Relaxed structures from a DFT study of an O vacancy near the interface of monoclinic HfO2(001) on amorphous SiO2

They can include metastable forms and reference structures, such as a clean host or a free molecule. Learned potentials proposed many of the starting structures, and made any amorphous part.

A periodic cell (Hf50O177Si39, charge +1, net moment 1 μB), relaxed in r2SCAN:
266
Lattice="11.4649 0 0 0.1224 11.5557 0 0 0 26.6217" pbc="T T T"
O 0.602 4.129 0.029
O 10.583 1.851 0.074
O 2.954 8.659 0.121
O 6.025 3.797 0.237
O 1.252 6.771 0.205
O 7.98 8.86 0.153
O 3.538 11.27 0.289
O 0.615 9.309 0.491
O 7.414 0.329 0.572
O 9.597 5.221 0.62
O 2.855 2.296 0.72
O 5.539 6.888 0.749
Hf 5.708 11.231 0.779
Hf 3.599 6.775 0.885
Hf 10.02 8.992 0.97
Hf 7.629 4.436 1.149
Hf 0.776 2.24 1.276
Hf 9.119 0.781 1.361
Hf 4.622 3.25 1.525
Hf 0.149 5.599 1.588
Hf 2.404 10.041 1.637
Hf 6.884 7.892 1.699
O 1.216 0.312 1.8
O 8.311 2.711 1.774
O 3.569 4.959 1.821
O 5.896 9.645 1.915
O 10.651 7.353 2.008
O 5.361 1.401 2.193
O 10.117 10.684 2.387
O 7.747 6.089 2.452
O 0.926 3.769 2.567
O 3.29 8.297 2.595
O 10.799 1.744 2.73
O 8.633 8.632 2.734
O 6.261 4.009 2.791
O 1.608 6.262 2.887
O 3.876 10.883 2.854
O 8.109 0.541 3.226
O 10.373 5.123 3.268
O 1.223 9.716 3.304
O 3.588 2.893 3.376
O 5.917 7.544 3.495
Hf 0.197 0.001 3.672
Hf 7.175 2.296 3.673
Hf 9.512 6.946 3.737
Hf 2.589 4.653 3.783
Hf 4.846 9.292 3.809
Hf 3.955 1.019 4.057
Hf 8.668 10.287 4.098
Hf 10.861 3.357 4.178
Hf 6.324 5.662 4.204
Hf 1.765 7.912 4.171
O 1.93 0.773 4.417
O 8.851 3.018 4.498
O 4.324 5.406 4.499
O 6.661 10.002 4.463
O 11.223 7.548 4.592
O 5.866 1.309 4.965
O 10.545 10.541 5.045
O 1.306 3.625 5.134
O 8.231 5.917 5.125
O 3.655 8.229 5.192
O 11.148 1.454 5.336
O 6.605 3.768 5.372
O 2.068 6.066 5.449
O 8.951 8.383 5.39
O 4.39 10.704 5.384
O 8.279 11.313 5.898
O 3.6 1.968 5.952
O 10.493 4.362 5.979
O 1.365 8.951 5.95
O 5.968 6.58 6.07
Hf 1.586 1.715 6.319
Hf 6.29 10.94 6.316
Hf 8.474 4.046 6.372
Hf 3.938 6.344 6.419
Hf 10.849 8.604 6.376
Hf 9.901 0.404 6.723
Hf 5.314 2.733 6.719
Hf 0.769 5.046 6.831
Hf 7.711 7.338 6.814
Hf 3.109 9.638 6.783
O 8.971 2.224 7.131
O 4.362 4.507 7.139
O 6.729 9.119 7.117
O 2.129 11.421 7.053
O 11.322 6.843 7.26
O 6.212 1.036 7.636
O 1.657 3.328 7.73
O 10.879 10.265 7.655
O 8.581 5.636 7.779
O 4.011 7.939 7.795
O 0.097 1.273 7.958
O 7.016 3.615 7.989
O 4.787 10.5 7.956
O 2.451 5.898 8.064
O 9.357 8.177 8.056
O 8.809 0.058 8.513
O 2.008 9.282 8.535
O 4.301 2.424 8.556
O 11.161 4.693 8.643
O 6.675 7.024 8.696
Hf 7.911 1.861 8.912
Hf 1.086 11.096 8.902
Hf 3.331 4.192 9.004
Hf 5.67 8.794 8.975
Hf 10.238 6.505 9.107
Hf 4.7 0.583 9.298
Hf 0.167 2.874 9.395
Hf 9.38 9.821 9.382
Hf 7.106 5.194 9.451
Hf 2.499 7.537 9.494
O 2.705 0.239 9.678
O 7.398 9.509 9.753
O 9.638 2.419 9.868
O 5.102 4.887 9.865
O 0.536 7.079 9.957
O 6.59 0.825 10.247
O 11.261 10.114 10.222
O 2.033 3.161 10.315
O 8.974 5.36 10.404
O 4.44 7.721 10.413
O 7.332 3.277 10.527
O 5.139 10.217 10.535
O 0.463 0.979 10.563
O 2.841 5.59 10.655
O 9.698 7.9 10.758
O 4.315 1.597 11.08
O 2.119 8.826 11.136
O 8.969 10.952 11.143
O 11.259 3.849 11.27
O 6.732 6.1 11.538
Hf 2.316 1.191 11.553
Hf 9.218 3.613 11.595
Hf 7.066 10.443 11.628
Hf 4.724 5.904 11.653
Hf 6.13 2.18 11.796
Hf 0.123 8.232 11.756
Hf 3.865 9.451 11.932
Hf 10.753 11.522 11.853
Hf 1.557 4.58 12.052
Hf 8.427 7.017 12.419
O 7.542 8.749 12.409
O 3.031 11.128 12.376
O 5.007 3.836 12.484
O 1.482 6.863 12.604
O 10.986 9.819 12.736
O 9.645 1.654 12.797
O 7.216 0.669 12.882
O 2.534 2.874 12.854
O 7.607 3.075 13.031
O 4.032 7.687 13.021
O 9.366 4.916 13.098
O 5.477 10.504 13.097
O 0.688 0.619 13.169
O 10.504 7.043 13.204
O 3.304 5.368 13.281
Si 3.992 3.094 13.549
O 4.761 1.583 13.611
Si 8.253 1.716 13.644
Si 2.741 6.86 13.618
O 0.489 4.759 13.678
Si 10.594 5.548 13.97
Si 5.04 0.041 14.254
O 1.607 9.772 14.277
O 8.135 6.907 14.399
Si 0.844 11.244 14.486
O 3.874 3.528 15.053
O 2.344 7.366 15.104
O 3.966 10.958 15.092
O 10.825 10.979 15.134
O 8.207 1.73 15.263
O 6.14 0.301 15.391
O 10.396 5.303 15.564
Si 1.626 8.751 15.558
O 8.982 9.099 15.631
O 1.57 0.392 15.695
Si 8.286 7.627 15.819
O 11.544 8.56 15.96
Si 10.396 9.719 16.076
Si 6.888 1.458 16.218
Si 2.928 11.086 16.307
O 5.985 2.803 16.426
O 6.813 7.777 16.441
Si 4.572 3.619 16.492
O 2.442 9.576 16.704
O 4.708 5.196 16.787
O 9.113 6.87 17.026
Si 10.303 5.779 17.108
O 3.494 2.974 17.499
O 0.258 6.425 17.549
O 3.441 0.31 17.556
O 10.356 10.209 17.602
O 7.234 0.868 17.676
O 4.611 7.778 17.659
O 6.387 9.969 17.702
Si 6.126 8.383 17.75
Si 4.268 6.216 17.971
Si 3.051 1.679 18.34
O 10.035 4.646 18.288
O 2.716 6.077 18.327
Si 7.062 11.123 18.617
O 1.477 1.661 18.669
Si 1.221 6.33 18.84
Si 10.066 10.533 19.144
O 5.183 5.75 19.22
O 6.715 7.885 19.193
O 8.468 10.746 19.32
O 10.814 0.27 19.551
O 3.924 1.73 19.677
Si 10.742 4.319 19.748
O 1.137 7.699 19.703
O 0.7 5.101 19.762
O 5.946 11.359 19.754
Si 0.431 1.407 19.883
O 11.04 2.764 20.05
Si 6.255 6.607 20.064
O 10.527 9.327 20.113
O 7.535 5.702 20.405
Si 4.9 0.818 20.569
Si 11.502 8.227 20.792
O 9.845 4.809 21.019
O 1.301 0.948 21.191
O 5.961 1.87 21.19
O 5.507 7.001 21.463
O 3.991 11.541 21.54
Si 8.387 5.088 21.628
O 5.159 4.38 21.758
O 0.905 8.888 22.003
Si 6.15 3.144 22.141
O 7.672 3.701 22.142
Si 2.465 0.488 22.224
Si 4.998 5.839 22.465
O 8.365 6.16 22.872
O 2.961 1.818 23.036
O 3.493 6.027 22.983
O 1.944 10.914 23.242
Si 0.981 9.586 23.442
O 5.625 2.575 23.572
O 5.939 5.827 23.795
Si 4.089 2.44 24.021
O 10.95 9.904 23.981
Si 7.342 6.545 24.084
O 1.424 5.264 24.294
O 7.142 8.121 24.33
O 10.251 0.74 24.355
O 0.091 2.963 24.383
Si 3.024 5.366 24.39
O 8.386 10.36 24.495
O 3.554 3.843 24.555
O 1.502 8.543 24.588
O 10.413 5.261 24.794
Si 9.9 10.796 24.806
Si 0.301 4.429 25.049
Si 11.264 1.628 25.206
O 4.122 1.407 25.279
Si 7.341 9.402 25.31
O 7.964 5.945 25.496
O 1.316 1.093 25.721
O 3.542 6.168 25.654
O 5.993 10.167 25.721
Si 9.562 6.108 25.861
O 10.095 7.603 26.03
Si 2.885 1.073 26.245
Si 1.46 8.253 26.175
O 10 10.788 26.436

A periodic cell (Hf50O177Si39), relaxed in r2SCAN:
266
Lattice="11.4649 0 0 0.1224 11.5557 0 0 0 26.6217" pbc="T T T"
O 0.601 4.131 0.027
O 10.573 1.859 0.072
O 2.953 8.662 0.121
O 6.015 3.797 0.235
O 1.255 6.78 0.208
O 7.978 8.862 0.158
O 3.528 11.272 0.289
O 0.614 9.309 0.483
O 7.401 0.341 0.572
O 9.599 5.219 0.631
O 2.851 2.293 0.725
O 5.533 6.888 0.756
Hf 5.699 11.23 0.76
Hf 3.589 6.774 0.87
Hf 10.022 8.994 0.96
Hf 7.621 4.445 1.137
Hf 0.769 2.243 1.265
Hf 9.115 0.782 1.351
Hf 4.613 3.252 1.52
Hf 0.148 5.606 1.578
Hf 2.393 10.04 1.629
Hf 6.88 7.898 1.693
O 1.205 0.312 1.799
O 8.301 2.717 1.768
O 3.56 4.96 1.821
O 5.886 9.649 1.91
O 10.653 7.36 2.014
O 5.353 1.405 2.197
O 10.112 10.688 2.392
O 7.743 6.094 2.45
O 0.922 3.772 2.563
O 3.282 8.303 2.598
O 10.793 1.751 2.727
O 8.629 8.636 2.735
O 6.254 4.017 2.787
O 1.601 6.265 2.891
O 3.864 10.886 2.855
O 8.104 0.546 3.224
O 10.373 5.129 3.27
O 1.216 9.718 3.304
O 3.585 2.898 3.379
O 5.916 7.551 3.497
Hf 0.191 0.005 3.666
Hf 7.17 2.3 3.663
Hf 9.51 6.95 3.732
Hf 2.584 4.657 3.778
Hf 4.839 9.297 3.803
Hf 3.953 1.022 4.05
Hf 8.666 10.292 4.093
Hf 10.857 3.362 4.171
Hf 6.321 5.668 4.198
Hf 1.761 7.916 4.168
O 1.926 0.78 4.413
O 8.846 3.025 4.494
O 4.32 5.413 4.496
O 6.656 10.01 4.457
O 11.219 7.551 4.594
O 5.863 1.314 4.964
O 10.541 10.543 5.046
O 1.301 3.628 5.132
O 8.227 5.919 5.123
O 3.652 8.233 5.192
O 11.143 1.457 5.334
O 6.6 3.773 5.37
O 8.947 8.385 5.389
O 4.386 10.707 5.382
O 2.065 6.069 5.45
O 8.276 11.315 5.897
O 3.597 1.97 5.951
O 10.49 4.363 5.979
O 1.363 8.953 5.952
O 5.965 6.581 6.07
Hf 1.583 1.718 6.314
Hf 6.287 10.943 6.311
Hf 8.471 4.048 6.367
Hf 3.936 6.346 6.416
Hf 10.845 8.607 6.374
Hf 9.898 0.406 6.721
Hf 5.312 2.735 6.715
Hf 0.766 5.048 6.829
Hf 7.709 7.339 6.811
Hf 3.107 9.64 6.782
O 2.124 11.423 7.048
O 8.966 2.225 7.127
O 4.359 4.509 7.136
O 6.724 9.12 7.112
O 11.319 6.846 7.258
O 6.21 1.038 7.633
O 1.656 3.331 7.728
O 10.877 10.268 7.654
O 8.58 5.639 7.777
O 4.01 7.941 7.794
O 0.095 1.276 7.956
O 7.014 3.618 7.988
O 4.785 10.503 7.954
O 2.45 5.9 8.063
O 9.354 8.18 8.054
O 8.809 0.062 8.513
O 2.01 9.287 8.537
O 4.302 2.428 8.554
O 11.161 4.696 8.642
O 6.676 7.027 8.696
Hf 7.91 1.865 8.912
Hf 1.085 11.101 8.901
Hf 3.33 4.195 9.003
Hf 5.67 8.797 8.973
Hf 10.236 6.508 9.107
Hf 4.699 0.587 9.297
Hf 0.166 2.877 9.396
Hf 9.383 9.823 9.382
Hf 7.107 5.197 9.454
Hf 2.5 7.539 9.495
O 2.702 0.248 9.672
O 7.398 9.516 9.745
O 9.637 2.423 9.864
O 5.102 4.889 9.863
O 0.537 7.079 9.954
O 6.59 0.828 10.245
O 11.264 10.121 10.218
O 2.034 3.163 10.313
O 8.976 5.359 10.402
O 4.443 7.724 10.412
O 7.331 3.279 10.528
O 5.138 10.218 10.531
O 0.461 0.983 10.563
O 2.842 5.592 10.654
O 9.701 7.903 10.752
O 4.315 1.599 11.077
O 2.122 8.821 11.138
O 8.971 10.953 11.141
O 11.26 3.847 11.27
O 6.732 6.096 11.539
Hf 2.314 1.194 11.555
Hf 9.218 3.614 11.6
Hf 7.068 10.446 11.625
Hf 4.723 5.902 11.657
Hf 6.129 2.18 11.799
Hf 0.122 8.225 11.759
Hf 3.869 9.449 11.935
Hf 10.756 11.522 11.858
Hf 1.557 4.582 12.057
Hf 8.425 7.015 12.433
O 7.538 8.748 12.398
O 3.032 11.126 12.36
O 5.008 3.838 12.483
O 1.484 6.856 12.601
O 10.982 9.813 12.726
O 9.645 1.656 12.797
O 7.22 0.669 12.878
O 2.538 2.876 12.855
O 7.607 3.074 13.031
O 4.034 7.681 13.019
O 9.37 4.911 13.102
O 5.48 10.51 13.088
O 0.697 0.611 13.164
O 10.504 7.037 13.199
O 3.304 5.367 13.281
O 4.764 1.585 13.606
Si 8.254 1.715 13.65
Si 3.996 3.098 13.557
Si 2.74 6.859 13.623
O 0.486 4.755 13.676
Si 10.593 5.546 13.986
Si 5.045 0.043 14.254
O 1.607 9.765 14.273
O 8.13 6.905 14.397
Si 0.849 11.239 14.49
O 3.882 3.535 15.058
O 2.338 7.366 15.101
O 3.964 10.955 15.072
O 10.825 10.982 15.113
O 8.206 1.727 15.265
O 6.144 0.304 15.387
O 10.402 5.314 15.572
Si 1.624 8.752 15.569
O 8.992 9.095 15.592
O 1.58 0.388 15.691
Si 8.296 7.631 15.823
O 11.543 8.576 15.964
Si 10.388 9.733 16.081
Si 6.887 1.458 16.23
Si 2.941 11.084 16.306
O 5.989 2.808 16.417
O 6.823 7.785 16.439
Si 4.576 3.627 16.505
O 2.458 9.575 16.697
O 4.711 5.201 16.801
O 9.127 6.879 17.018
Si 10.328 5.793 17.133
O 3.478 0.314 17.533
O 3.502 2.967 17.501
O 0.284 6.425 17.55
O 10.31 10.248 17.581
O 7.222 0.869 17.684
O 4.627 7.779 17.664
O 6.402 9.967 17.709
Si 6.14 8.381 17.76
Si 4.261 6.222 17.993
Si 3.065 1.667 18.341
O 10.035 4.654 18.293
O 2.716 6.086 18.335
Si 7.082 11.116 18.635
O 1.496 1.617 18.656
Si 1.22 6.372 18.889
O 5.198 5.752 19.228
O 6.734 7.877 19.196
Si 10.089 10.488 19.17
O 8.479 10.755 19.332
O 10.812 0.267 19.53
O 3.942 1.719 19.674
Si 10.768 4.312 19.748
O 0.733 5.059 19.732
O 1.12 7.701 19.751
O 5.951 11.348 19.764
Si 0.435 1.381 19.869
O 11.067 2.748 20.018
Si 6.279 6.6 20.07
O 10.549 9.296 20.085
O 7.551 5.69 20.417
Si 4.904 0.805 20.579
Si 11.321 8.018 20.909
O 9.844 4.708 21.03
O 1.311 0.945 21.187
O 5.961 1.86 21.204
O 5.53 6.993 21.473
Si 8.415 5.074 21.631
O 3.995 11.538 21.553
O 5.155 4.37 21.765
O 0.89 8.956 21.953
Si 6.154 3.139 22.146
Si 2.456 0.471 22.228
O 7.667 3.698 22.159
Si 5.003 5.833 22.463
O 8.366 6.123 22.899
O 2.96 1.813 23.037
O 3.497 6.022 22.981
O 1.947 10.934 23.282
Si 0.979 9.572 23.391
O 5.623 2.575 23.582
O 5.927 5.82 23.81
Si 4.084 2.438 24.014
O 10.977 9.903 24.04
Si 7.339 6.522 24.087
O 1.422 5.269 24.301
O 7.145 8.101 24.345
O 10.23 0.746 24.362
O 0.09 2.963 24.381
Si 3.022 5.362 24.379
O 8.388 10.354 24.503
O 3.544 3.837 24.56
O 1.513 8.537 24.573
O 10.404 5.251 24.804
Si 9.906 10.791 24.808
Si 0.299 4.43 25.042
Si 11.254 1.629 25.2
O 4.122 1.41 25.286
Si 7.345 9.391 25.304
O 7.952 5.931 25.52
O 1.304 1.107 25.738
O 3.542 6.158 25.653
O 5.995 10.158 25.719
Si 9.555 6.099 25.864
O 10.085 7.594 26.045
Si 1.461 8.26 26.15
Si 2.878 1.075 26.24
O 9.983 10.8 26.449

A periodic cell (Hf50O177Si39), relaxed in r2SCAN:
266
Lattice="11.4649 0 0 0.1224 11.5557 0 0 0 26.6217" pbc="T T T"
O 0.518 4.059 0.045
O 10.483 1.811 0.094
O 2.869 8.626 0.086
O 7.926 8.816 0.111
O 3.441 11.3 0.083
O 1.162 6.712 0.201
O 6.128 4.146 0.297
O 2.765 2.274 0.503
O 9.637 5.272 0.541
O 0.575 9.291 0.505
O 7.439 0.238 0.613
Hf 5.668 11.384 0.679
O 5.452 6.995 0.751
Hf 3.541 6.765 0.945
Hf 9.984 8.998 0.973
Hf 0.768 2.217 1.215
Hf 7.739 4.478 1.233
Hf 9.111 0.771 1.395
Hf 4.71 3.174 1.383
Hf 2.397 10.082 1.546
Hf 0.125 5.566 1.581
O 3.597 4.884 1.745
Hf 6.815 7.972 1.679
O 1.18 0.297 1.768
O 8.296 2.675 1.798
O 5.848 9.714 1.887
O 10.625 7.339 2
O 5.463 1.431 2.361
O 10.121 10.676 2.394
O 0.907 3.757 2.538
O 7.741 6.149 2.462
O 3.285 8.34 2.563
O 10.805 1.735 2.735
O 8.608 8.655 2.721
O 6.286 4.009 2.819
O 1.669 6.261 2.82
O 3.849 10.954 2.772
O 3.537 2.842 3.228
O 10.327 5.107 3.238
O 8.133 0.547 3.279
O 1.24 9.724 3.268
O 5.883 7.569 3.497
Hf 0.331 11.548 3.65
Hf 7.139 2.285 3.683
Hf 2.615 4.609 3.695
Hf 9.492 6.96 3.711
Hf 4.832 9.341 3.745
Hf 3.97 1.042 4.024
Hf 1.77 7.921 4.127
Hf 8.664 10.291 4.094
Hf 10.855 3.342 4.153
Hf 6.315 5.676 4.173
O 1.932 0.779 4.402
O 8.85 3.029 4.503
O 4.318 5.382 4.472
O 6.651 10.022 4.453
O 11.224 7.549 4.562
O 5.864 1.307 5.031
O 10.546 10.542 5.043
O 1.307 3.628 5.097
O 8.221 5.919 5.119
O 3.647 8.24 5.157
O 11.147 1.461 5.334
O 4.37 10.718 5.343
O 6.598 3.774 5.385
O 2.061 6.071 5.415
O 8.947 8.379 5.372
O 3.594 2.037 5.902
O 1.362 8.965 5.918
O 8.279 11.293 5.925
O 10.497 4.372 5.963
O 5.957 6.581 6.055
Hf 1.59 1.732 6.282
Hf 8.478 4.049 6.348
Hf 10.85 8.614 6.34
Hf 6.279 10.954 6.294
Hf 3.926 6.35 6.377
Hf 9.904 0.41 6.708
Hf 5.317 2.741 6.714
Hf 3.107 9.646 6.74
Hf 0.772 5.057 6.785
Hf 7.701 7.338 6.79
O 2.138 11.44 7.035
O 8.973 2.231 7.131
O 4.366 4.526 7.135
O 6.716 9.116 7.096
O 11.317 6.851 7.233
O 10.883 10.271 7.642
O 6.214 1.042 7.655
O 1.654 3.348 7.708
O 8.581 5.645 7.777
O 4.008 7.95 7.766
O 0.102 1.287 7.946
O 4.783 10.515 7.929
O 7.019 3.622 7.997
O 2.448 5.914 8.041
O 9.353 8.189 8.03
O 8.831 0.08 8.52
O 4.28 2.426 8.539
O 2.009 9.294 8.505
O 11.157 4.706 8.627
O 6.672 7.03 8.688
Hf 7.92 1.873 8.907
Hf 5.671 8.804 8.941
Hf 1.093 11.111 8.873
Hf 3.327 4.206 8.975
Hf 10.237 6.515 9.071
Hf 4.711 0.593 9.283
Hf 0.165 2.891 9.371
Hf 7.109 5.202 9.441
Hf 9.387 9.827 9.354
Hf 2.502 7.552 9.453
O 2.713 0.245 9.665
O 7.398 9.533 9.722
O 9.642 2.441 9.877
O 5.101 4.889 9.86
O 0.536 7.103 9.92
O 11.267 10.124 10.203
O 6.598 0.837 10.251
O 2.029 3.172 10.299
O 8.973 5.389 10.424
O 4.437 7.731 10.392
O 0.466 0.99 10.538
O 7.341 3.294 10.539
O 5.143 10.229 10.51
O 2.836 5.6 10.636
O 9.696 7.926 10.723
O 4.325 1.618 11.068
O 2.12 8.85 11.104
O 8.974 10.959 11.132
O 11.262 3.868 11.265
Hf 2.32 1.208 11.524
O 6.721 6.113 11.53
Hf 9.227 3.635 11.607
Hf 4.716 5.919 11.632
Hf 7.069 10.457 11.599
Hf 0.124 8.261 11.705
Hf 6.138 2.194 11.792
Hf 10.755 11.54 11.825
Hf 3.862 9.469 11.9
Hf 1.563 4.591 12.032
Hf 8.427 7.027 12.377
O 7.543 8.756 12.37
O 3.045 11.151 12.359
O 5.013 3.848 12.489
O 1.474 6.888 12.567
O 11.005 9.842 12.712
O 9.648 1.658 12.798
O 2.542 2.888 12.842
O 7.218 0.671 12.88
O 4.018 7.721 13.009
O 0.708 0.669 13.128
O 7.613 3.077 13.05
O 9.384 4.92 13.137
O 5.481 10.503 13.081
O 10.498 7.07 13.154
O 3.299 5.399 13.272
Si 3.999 3.091 13.54
O 4.768 1.582 13.606
Si 8.257 1.71 13.646
Si 2.724 6.89 13.59
O 0.504 4.786 13.667
Si 10.622 5.601 13.956
Si 5.041 0.036 14.237
O 1.61 9.833 14.249
O 8.103 6.937 14.364
Si 0.852 11.306 14.449
O 3.882 3.515 15.05
O 2.296 7.409 15.068
O 3.957 10.963 15.074
O 10.808 11.065 15.052
O 8.212 1.687 15.271
O 6.131 0.276 15.394
Si 1.587 8.801 15.515
O 8.93 9.168 15.523
O 10.508 5.487 15.574
O 1.571 0.433 15.677
Si 8.236 7.697 15.761
O 11.489 8.646 15.872
Si 10.339 9.802 15.971
Si 6.891 1.421 16.226
Si 2.92 11.108 16.287
O 6.018 2.793 16.41
O 6.772 7.847 16.412
Si 4.609 3.616 16.474
O 2.396 9.607 16.685
O 4.719 5.201 16.755
O 9.063 6.971 16.985
Si 10.327 5.973 17.106
O 3.463 0.309 17.54
O 3.567 2.978 17.517
O 10.249 10.312 17.485
O 0.178 6.757 17.638
O 7.198 0.819 17.694
O 4.577 7.747 17.662
Si 6.099 8.328 17.783
O 6.348 9.915 17.846
Si 4.188 6.189 17.932
O 10.12 4.796 18.249
O 2.612 6.074 18.19
Si 3.094 1.683 18.334
O 1.506 1.681 18.573
Si 7.037 11.107 18.695
Si 1.233 6.59 18.846
Si 10.074 10.706 19.027
O 4.992 5.669 19.234
O 6.661 7.708 19.191
O 10.615 0.604 19.265
O 8.477 10.724 19.351
O 1.478 8.005 19.596
Si 0.388 1.525 19.736
O 3.928 1.714 19.699
Si 10.79 4.513 19.734
O 5.945 11.398 19.844
O 0.623 5.483 19.862
O 11.251 2.991 19.984
O 10.879 9.646 19.955
Si 6.152 6.433 20.05
O 7.39 5.448 20.311
Si 0.855 9.152 20.56
Si 4.739 0.709 20.663
O 1.127 0.846 21.029
O 9.782 4.816 20.963
O 3.698 11.34 21.369
O 5.469 6.801 21.486
Si 2.073 11.039 21.46
O 5.674 1.625 21.603
Si 8.299 4.951 21.552
O 5.193 4.167 21.964
O 0.553 8.476 22.029
O 7.694 3.509 22.074
Si 6.187 2.947 22.362
Si 5.014 5.67 22.557
O 8.259 6.096 22.725
O 1.669 10.599 23.012
O 3.52 5.807 23.092
Si 0.723 9.304 23.412
O 6.057 2.491 23.92
O 5.961 5.786 23.867
Si 7.36 6.545 24.016
O 10.745 9.76 23.961
O 10.117 0.663 24.321
O 7.101 8.117 24.264
O 11.233 2.95 24.406
O 1.678 4.68 24.353
O 8.255 10.378 24.494
O 3.529 1.407 24.581
Si 3.194 5.163 24.554
O 1.325 8.374 24.59
O 10.668 5.46 24.755
Si 9.784 10.732 24.799
Si 4.794 2.42 24.906
O 4.102 3.869 24.936
Si 0.309 4.331 25.058
Si 11.083 1.575 25.196
O 8.108 5.98 25.348
Si 7.254 9.375 25.294
O 1.117 1.032 25.657
O 3.438 6.213 25.7
O 5.923 10.164 25.718
Si 9.662 6.181 25.788
Si 2.749 1.067 25.966
O 10.116 7.692 26.005
Si 1.37 8.195 26.189
O 5.204 1.812 26.373
O 9.953 10.742 26.418
